Relaxed structures from a DFT study of the etch step *TiI2 + *I → TiI3(g) (the Ti is an adatom, and takes I from the terrace) on Ti(0001) with 0.8 I per nm² on its terrace

They can include metastable forms and reference structures, such as a clean host or a free molecule. Learned potentials proposed many of the starting structures, and made any amorphous part.

A slab (3 I and 65 Ti atoms, net moment 6.9 μB), relaxed in r2SCAN+rVV10 with the first 32 atoms held:
68
Lattice="11.7103 0 0 -5.8552 10.1414 0 0 0 22.5" pbc="T T F"
Ti 0 1.69 6
Ti 2.928 1.69 6
Ti 5.855 1.69 6
Ti 8.783 1.69 6
Ti -1.464 4.226 6
Ti 1.464 4.226 6
Ti 4.391 4.226 6
Ti 7.319 4.226 6
Ti -2.928 6.761 6
Ti 0 6.761 6
Ti 2.928 6.761 6
Ti 5.855 6.761 6
Ti -4.391 9.296 6
Ti -1.464 9.296 6
Ti 1.464 9.296 6
Ti 4.391 9.296 6
Ti 1.464 0.845 8.313
Ti 4.391 0.845 8.313
Ti 7.319 0.845 8.313
Ti 10.246 0.845 8.313
Ti 0 3.381 8.313
Ti 2.928 3.381 8.313
Ti 5.855 3.381 8.313
Ti 8.783 3.381 8.313
Ti -1.464 5.916 8.313
Ti 1.464 5.916 8.313
Ti 4.391 5.916 8.313
Ti 7.319 5.916 8.313
Ti -2.928 8.451 8.313
Ti 0 8.451 8.313
Ti 2.928 8.451 8.313
Ti 5.855 8.451 8.313
Ti 2.934 1.558 10.64
Ti 1.349 4.292 10.57
Ti 4.509 4.286 10.64
Ti 0.063 1.717 10.821
Ti 5.801 1.721 10.843
Ti 8.815 1.695 10.765
Ti -1.481 4.216 10.769
Ti 7.314 4.178 10.792
Ti 2.937 6.693 10.821
Ti -2.934 6.765 10.773
Ti 0 6.781 10.769
Ti 5.824 6.783 10.779
Ti -4.425 9.313 10.779
Ti -1.425 9.324 10.793
Ti 1.476 9.266 10.766
Ti 4.373 9.307 10.793
Ti 2.893 3.401 12.51
Ti 7.298 5.897 12.944
Ti -2.922 8.479 12.944
Ti 7.368 0.818 12.982
Ti 10.287 0.856 13.034
Ti 0.116 3.449 12.996
Ti 8.79 3.375 12.959
Ti 1.463 5.781 12.997
Ti -1.456 5.912 12.961
Ti 0.009 8.448 12.959
Ti 2.938 8.41 13.034
Ti 5.856 8.451 12.956
Ti 1.547 0.908 13.07
Ti 4.309 0.941 13.11
Ti 5.732 3.403 13.11
Ti 4.38 5.812 13.069
Ti 2.569 3.587 14.761
I 5.979 1.618 15.383
I 0.251 1.907 15.462
I 2.865 6.435 15.462

A slab (3 I and 65 Ti atoms, net moment 7.2 μB), relaxed in r2SCAN+rVV10 with the first 32 atoms held:
68
Lattice="11.7103 0 0 -5.8552 10.1414 0 0 0 22.5" pbc="T T F"
Ti 0 1.69 6
Ti 2.928 1.69 6
Ti 5.855 1.69 6
Ti 8.783 1.69 6
Ti -1.464 4.226 6
Ti 1.464 4.226 6
Ti 4.391 4.226 6
Ti 7.319 4.226 6
Ti -2.928 6.761 6
Ti 0 6.761 6
Ti 2.928 6.761 6
Ti 5.855 6.761 6
Ti -4.391 9.296 6
Ti -1.464 9.296 6
Ti 1.464 9.296 6
Ti 4.391 9.296 6
Ti 1.464 0.845 8.313
Ti 4.391 0.845 8.313
Ti 7.319 0.845 8.313
Ti 10.246 0.845 8.313
Ti 0 3.381 8.313
Ti 2.928 3.381 8.313
Ti 5.855 3.381 8.313
Ti 8.783 3.381 8.313
Ti -1.464 5.916 8.313
Ti 1.464 5.916 8.313
Ti 4.391 5.916 8.313
Ti 7.319 5.916 8.313
Ti -2.928 8.451 8.313
Ti 0 8.451 8.313
Ti 2.928 8.451 8.313
Ti 5.855 8.451 8.313
Ti 1.463 4.096 10.575
Ti -0.113 6.817 10.644
Ti 3.034 6.826 10.647
Ti -0.04 1.681 10.779
Ti 2.96 1.693 10.767
Ti 5.833 1.713 10.77
Ti 8.805 1.709 10.778
Ti 7.319 4.211 10.782
Ti -1.421 4.268 10.828
Ti 4.343 4.274 10.817
Ti -2.926 6.733 10.781
Ti 5.848 6.738 10.776
Ti 1.463 9.223 10.786
Ti -4.387 9.286 10.762
Ti -1.432 9.323 10.793
Ti 4.358 9.331 10.843
Ti 1.457 5.892 12.537
Ti 7.311 0.834 12.914
Ti 1.471 0.869 12.931
Ti 7.311 5.924 12.947
Ti 4.391 0.855 12.981
Ti 5.831 3.411 13.026
Ti 8.801 3.41 13.033
Ti 0.117 3.464 12.992
Ti 2.811 3.464 12.992
Ti 0.045 8.369 13.029
Ti 5.869 8.446 13.004
Ti -2.91 8.45 12.951
Ti 10.235 0.891 13.071
Ti -1.384 5.966 13.084
Ti 4.297 5.959 13.067
Ti 2.861 8.363 13.097
Ti 1.464 5.507 14.797
I 4.413 9.286 15.358
I -1.156 4.318 15.466
I 4.086 4.344 15.465

A slab (3 I and 65 Ti atoms, net moment 7.5 μB), relaxed in r2SCAN+rVV10 with the first 32 atoms held:
68
Lattice="11.7103 0 0 -5.8552 10.1414 0 0 0 22.5" pbc="T T F"
Ti 0 1.69 6
Ti 2.928 1.69 6
Ti 5.855 1.69 6
Ti 8.783 1.69 6
Ti -1.464 4.226 6
Ti 1.464 4.226 6
Ti 4.391 4.226 6
Ti 7.319 4.226 6
Ti -2.928 6.761 6
Ti 0 6.761 6
Ti 2.928 6.761 6
Ti 5.855 6.761 6
Ti -4.391 9.296 6
Ti -1.464 9.296 6
Ti 1.464 9.296 6
Ti 4.391 9.296 6
Ti 1.464 0.845 8.313
Ti 4.391 0.845 8.313
Ti 7.319 0.845 8.313
Ti 10.246 0.845 8.313
Ti 0 3.381 8.313
Ti 2.928 3.381 8.313
Ti 5.855 3.381 8.313
Ti 8.783 3.381 8.313
Ti -1.464 5.916 8.313
Ti 1.464 5.916 8.313
Ti 4.391 5.916 8.313
Ti 7.319 5.916 8.313
Ti -2.928 8.451 8.313
Ti 0 8.451 8.313
Ti 2.928 8.451 8.313
Ti 5.855 8.451 8.313
Ti 1.468 4.096 10.575
Ti -0.106 6.817 10.639
Ti 3.031 6.835 10.641
Ti 5.841 1.709 10.75
Ti -0.037 1.672 10.769
Ti 2.951 1.69 10.77
Ti 8.81 1.71 10.811
Ti 7.315 4.208 10.775
Ti -1.415 4.272 10.818
Ti 4.338 4.267 10.822
Ti -2.925 6.729 10.785
Ti 5.848 6.726 10.763
Ti 1.458 9.233 10.814
Ti -4.38 9.283 10.763
Ti -1.433 9.319 10.792
Ti 4.352 9.34 10.809
Ti 1.464 5.883 12.537
Ti 1.463 0.858 12.944
Ti 7.307 5.918 12.938
Ti 5.847 8.437 12.925
Ti 4.404 0.86 12.962
Ti 7.277 0.876 12.97
Ti 0.116 3.449 12.984
Ti 5.831 3.399 13.016
Ti 8.804 3.449 13.029
Ti 2.811 3.452 13.003
Ti 0.031 8.345 13.03
Ti -2.906 8.448 12.957
Ti 10.287 0.868 13.061
Ti -1.373 5.962 13.082
Ti 4.295 5.957 13.065
Ti 2.896 8.336 13.074
Ti 1.469 5.482 14.798
I 8.702 0.016 15.307
I -1.154 4.314 15.463
I 4.095 4.33 15.465

A molecule (3 I and 1 Ti atoms, net moment 1 μB), relaxed in r2SCAN+rVV10:
4
pbc="F F F"
Ti -0.003 -0.002 0.012
I 2.453 -0.518 0.495
I -1.577 -1.871 -0.739
I -0.873 2.39 0.231

A slab (3 I and 65 Ti atoms, net moment 5.5 μB), relaxed in r2SCAN+rVV10 with the first 32 atoms held:
68
Lattice="11.7103 0 0 -5.8552 10.1414 0 0 0 22.5" pbc="T T F"
Ti 0 1.69 6
Ti 2.928 1.69 6
Ti 5.855 1.69 6
Ti 8.783 1.69 6
Ti -1.464 4.226 6
Ti 1.464 4.226 6
Ti 4.391 4.226 6
Ti 7.319 4.226 6
Ti -2.928 6.761 6
Ti 0 6.761 6
Ti 2.928 6.761 6
Ti 5.855 6.761 6
Ti -4.391 9.296 6
Ti -1.464 9.296 6
Ti 1.464 9.296 6
Ti 4.391 9.296 6
Ti 1.464 0.845 8.313
Ti 4.391 0.845 8.313
Ti 7.319 0.845 8.313
Ti 10.246 0.845 8.313
Ti 0 3.381 8.313
Ti 2.928 3.381 8.313
Ti 5.855 3.381 8.313
Ti 8.783 3.381 8.313
Ti -1.464 5.916 8.313
Ti 1.464 5.916 8.313
Ti 4.391 5.916 8.313
Ti 7.319 5.916 8.313
Ti -2.928 8.451 8.313
Ti 0 8.451 8.313
Ti 2.928 8.451 8.313
Ti 5.855 8.451 8.313
Ti 2.927 1.563 10.607
Ti 1.352 4.29 10.607
Ti 4.502 4.29 10.606
Ti 0.051 1.721 10.833
Ti 5.802 1.721 10.832
Ti 8.782 1.684 10.786
Ti -1.47 4.194 10.776
Ti 7.324 4.194 10.777
Ti 2.927 6.701 10.832
Ti -2.928 6.761 10.759
Ti 0.024 6.783 10.775
Ti 5.831 6.783 10.776
Ti -4.423 9.308 10.776
Ti -1.433 9.308 10.777
Ti 1.47 9.3 10.787
Ti 4.384 9.299 10.788
Ti 2.927 3.382 12.485
Ti -1.456 5.912 12.94
Ti 7.309 5.912 12.942
Ti -2.929 8.463 12.941
Ti 7.305 0.853 13.022
Ti 10.258 0.853 13.022
Ti 8.783 3.379 12.962
Ti 2.927 8.434 13.025
Ti 0.002 8.453 12.962
Ti 5.853 8.453 12.962
Ti 1.555 0.908 13.057
Ti 4.298 0.908 13.056
Ti 0.098 3.431 13.057
Ti 5.755 3.431 13.055
Ti 1.468 5.806 13.054
Ti 4.385 5.805 13.053
Ti 2.928 3.385 14.712
I 0.514 1.989 15.543
I 5.344 1.987 15.541
I 2.928 6.18 15.536

A slab (3 I and 65 Ti atoms, net moment 8.5 μB), relaxed in r2SCAN+rVV10 with the first 32 atoms held:
68
Lattice="11.7103 0 0 -5.8552 10.1414 0 0 0 22.5" pbc="T T F"
Ti 0 1.69 6
Ti 2.928 1.69 6
Ti 5.855 1.69 6
Ti 8.783 1.69 6
Ti -1.464 4.226 6
Ti 1.464 4.226 6
Ti 4.391 4.226 6
Ti 7.319 4.226 6
Ti -2.928 6.761 6
Ti 0 6.761 6
Ti 2.928 6.761 6
Ti 5.855 6.761 6
Ti -4.391 9.296 6
Ti -1.464 9.296 6
Ti 1.464 9.296 6
Ti 4.391 9.296 6
Ti 1.464 0.845 8.313
Ti 4.391 0.845 8.313
Ti 7.319 0.845 8.313
Ti 10.246 0.845 8.313
Ti 0 3.381 8.313
Ti 2.928 3.381 8.313
Ti 5.855 3.381 8.313
Ti 8.783 3.381 8.313
Ti -1.464 5.916 8.313
Ti 1.464 5.916 8.313
Ti 4.391 5.916 8.313
Ti 7.319 5.916 8.313
Ti -2.928 8.451 8.313
Ti 0 8.451 8.313
Ti 2.928 8.451 8.313
Ti 5.855 8.451 8.313
Ti 2.885 6.785 10.562
Ti 8.787 1.643 10.754
Ti -0.026 1.705 10.754
Ti 2.935 1.712 10.783
Ti 5.894 1.706 10.759
Ti -1.421 4.245 10.754
Ti 1.507 4.198 10.801
Ti 4.367 4.152 10.751
Ti 7.255 4.262 10.788
Ti -2.921 6.72 10.757
Ti -0.015 6.77 10.761
Ti 5.906 6.819 10.751
Ti -4.407 9.279 10.782
Ti -1.45 9.288 10.783
Ti 1.449 9.305 10.761
Ti 4.437 9.273 10.801
Ti 4.344 5.944 12.749
Ti 1.465 0.844 12.911
Ti 4.411 0.851 12.942
Ti 8.793 3.375 12.881
Ti 1.559 5.953 12.9
Ti -2.922 8.431 12.941
Ti 2.943 8.35 12.899
Ti 7.317 0.829 12.965
Ti 10.255 0.854 13.005
Ti 5.835 3.342 13.02
Ti -0.001 3.369 13.005
Ti -1.45 5.926 12.965
Ti 7.343 5.954 13.019
Ti 0.051 8.421 13.015
Ti 2.928 3.393 13.112
Ti 5.845 8.446 13.113
Ti 3.2 6.604 15.007
I 5.718 5.152 15.286
I 1.383 4.376 15.414
I 4.218 9.294 15.414

A slab (3 I and 65 Ti atoms, net moment 8.5 μB), relaxed in r2SCAN+rVV10 with the first 32 atoms held:
68
Lattice="11.7103 0 0 -5.8552 10.1414 0 0 0 22.5" pbc="T T F"
Ti 0 1.69 6
Ti 2.928 1.69 6
Ti 5.855 1.69 6
Ti 8.783 1.69 6
Ti -1.464 4.226 6
Ti 1.464 4.226 6
Ti 4.391 4.226 6
Ti 7.319 4.226 6
Ti -2.928 6.761 6
Ti 0 6.761 6
Ti 2.928 6.761 6
Ti 5.855 6.761 6
Ti -4.391 9.296 6
Ti -1.464 9.296 6
Ti 1.464 9.296 6
Ti 4.391 9.296 6
Ti 1.464 0.845 8.313
Ti 4.391 0.845 8.313
Ti 7.319 0.845 8.313
Ti 10.246 0.845 8.313
Ti 0 3.381 8.313
Ti 2.928 3.381 8.313
Ti 5.855 3.381 8.313
Ti 8.783 3.381 8.313
Ti -1.464 5.916 8.313
Ti 1.464 5.916 8.313
Ti 4.391 5.916 8.313
Ti 7.319 5.916 8.313
Ti -2.928 8.451 8.313
Ti 0 8.451 8.313
Ti 2.928 8.451 8.313
Ti 5.855 8.451 8.313
Ti 2.971 6.787 10.563
Ti 8.775 1.643 10.753
Ti -0.039 1.709 10.759
Ti 2.921 1.711 10.782
Ti 5.88 1.704 10.754
Ti 1.486 4.152 10.751
Ti 4.346 4.2 10.799
Ti 7.277 4.248 10.755
Ti -1.397 4.26 10.787
Ti -2.936 6.717 10.756
Ti -0.052 6.82 10.751
Ti 5.873 6.769 10.761
Ti -4.408 9.29 10.782
Ti -1.447 9.28 10.782
Ti 1.418 9.27 10.802
Ti 4.405 9.303 10.759
Ti 1.512 5.943 12.747
Ti 4.389 0.844 12.912
Ti 1.444 0.852 12.941
Ti 8.773 3.373 12.879
Ti 4.297 5.953 12.898
Ti -2.934 8.43 12.937
Ti 2.912 8.351 12.901
Ti 10.249 0.828 12.961
Ti 7.308 0.85 13.006
Ti 0.021 3.344 13.024
Ti 5.856 3.369 13.002
Ti 7.306 5.926 12.97
Ti -1.49 5.951 13.016
Ti 5.802 8.421 13.013
Ti 2.928 3.394 13.111
Ti 0.01 8.445 13.114
Ti 2.659 6.603 15.007
I 0.136 5.162 15.286
I 4.478 4.38 15.413
I 1.637 9.289 15.415
